Relaxed structures: Pt(111) on Mg-ended KMgF3(001) (cubic perovskite structure)

The metal film is strained to fit the substrate, and the learned potential PET-MAD placed it. DFT then relaxed the substrate's upper half and the film's two nearest planes, with the rest of the film rigid.

The substrate's slab alone (45 F, 15 K and 15 Mg atoms), relaxed in r2SCAN+rVV10:
75
Lattice="3.9621 3.9621 0 -11.8864 7.9243 0 0 0 30.6828" pbc="T T F"
F -1.981 1.981 5.5
F 1.981 1.981 5.5
F -5.943 5.943 5.5
F -1.981 5.943 5.5
F -5.943 9.905 5.5
K 0 0 5.567
K -3.962 3.962 5.567
K 0.001 3.962 5.567
K -7.924 7.924 5.567
K -3.962 7.924 5.567
Mg -1.981 1.981 7.466
F 0 1.981 7.494
Mg 1.981 1.981 7.466
F -5.943 3.962 7.494
F -1.981 3.962 7.494
F 1.981 3.962 7.494
F -7.924 5.943 7.494
Mg -5.943 5.943 7.466
F -3.962 5.943 7.494
Mg -1.981 5.943 7.466
F 0 5.943 7.494
F -9.905 7.924 7.494
F -5.943 7.924 7.494
F -7.924 9.905 7.494
Mg -5.943 9.905 7.466
K 0 0 9.465
F -1.981 1.981 9.465
F 1.981 1.981 9.465
K -3.962 3.962 9.465
K 0 3.962 9.465
F -5.943 5.943 9.465
F -1.981 5.943 9.465
K -7.924 7.924 9.465
K -3.962 7.924 9.465
F -5.943 9.905 9.465
Mg -1.981 1.981 11.44
Mg 1.981 1.981 11.44
Mg -5.943 5.943 11.44
Mg -1.981 5.943 11.44
Mg -5.943 9.905 11.44
F 0 1.981 11.457
F -5.943 3.962 11.456
F -1.981 3.962 11.456
F 1.981 3.962 11.456
F -7.924 5.943 11.457
F -3.962 5.943 11.457
F 0 5.943 11.457
F -9.905 7.924 11.456
F -5.943 7.924 11.456
F -7.924 9.905 11.457
F -1.981 1.981 13.423
F 1.981 1.981 13.423
F -5.943 5.943 13.423
F -1.981 5.943 13.423
F -5.943 9.905 13.423
K 0 0 13.481
K -3.962 3.962 13.481
K 0 3.962 13.481
K -7.924 7.924 13.481
K -3.962 7.924 13.481
Mg -1.981 1.981 15.359
Mg 1.981 1.981 15.359
Mg -5.943 5.943 15.359
Mg -1.981 5.943 15.359
Mg -5.943 9.905 15.359
F 0 1.981 15.472
F -5.943 3.962 15.472
F -1.981 3.962 15.472
F 1.981 3.962 15.472
F -7.924 5.943 15.472
F -3.962 5.943 15.472
F 0 5.943 15.472
F -9.905 7.924 15.472
F -5.943 7.924 15.472
F -7.924 9.905 15.472

The strained film alone (48 Pt atoms), relaxed in r2SCAN+rVV10:
48
Lattice="3.9621 3.9621 0 -11.8864 7.9243 0 0 0 30.6828" pbc="T T F"
Pt 0.003 0.744 17.634
Pt 1.984 2.725 17.634
Pt -0.658 3.385 17.634
Pt -3.299 4.045 17.634
Pt -5.94 4.706 17.634
Pt 1.323 5.366 17.634
Pt -1.318 6.026 17.634
Pt -3.959 6.687 17.634
Pt -6.601 7.347 17.634
Pt -9.242 8.007 17.634
Pt -4.62 9.328 17.634
Pt -7.261 9.989 17.634
Pt 0.461 2.28 19.93
Pt -2.18 2.941 19.93
Pt -4.822 3.601 19.93
Pt 2.442 4.261 19.93
Pt -0.199 4.922 19.93
Pt -2.841 5.582 19.93
Pt -5.482 6.242 19.93
Pt -8.124 6.903 19.93
Pt -10.765 7.563 19.93
Pt -3.501 8.223 19.93
Pt -6.142 8.884 19.93
Pt -8.784 9.544 19.93
Pt -1.074 1.842 22.201
Pt -3.715 2.503 22.201
Pt 0.908 3.823 22.201
Pt -1.734 4.484 22.201
Pt -4.375 5.144 22.201
Pt -7.017 5.805 22.201
Pt -9.658 6.465 22.201
Pt -2.394 7.125 22.201
Pt -5.036 7.786 22.201
Pt -7.677 8.446 22.201
Pt -10.319 9.106 22.201
Pt -8.337 11.087 22.201
Pt 0.027 0.742 24.467
Pt 2.008 2.723 24.467
Pt -0.633 3.383 24.467
Pt -3.275 4.044 24.467
Pt -5.916 4.704 24.467
Pt 1.348 5.364 24.467
Pt -1.294 6.025 24.467
Pt -3.935 6.685 24.467
Pt -6.576 7.345 24.467
Pt -9.218 8.006 24.467
Pt -4.595 9.326 24.467
Pt -7.237 9.987 24.467
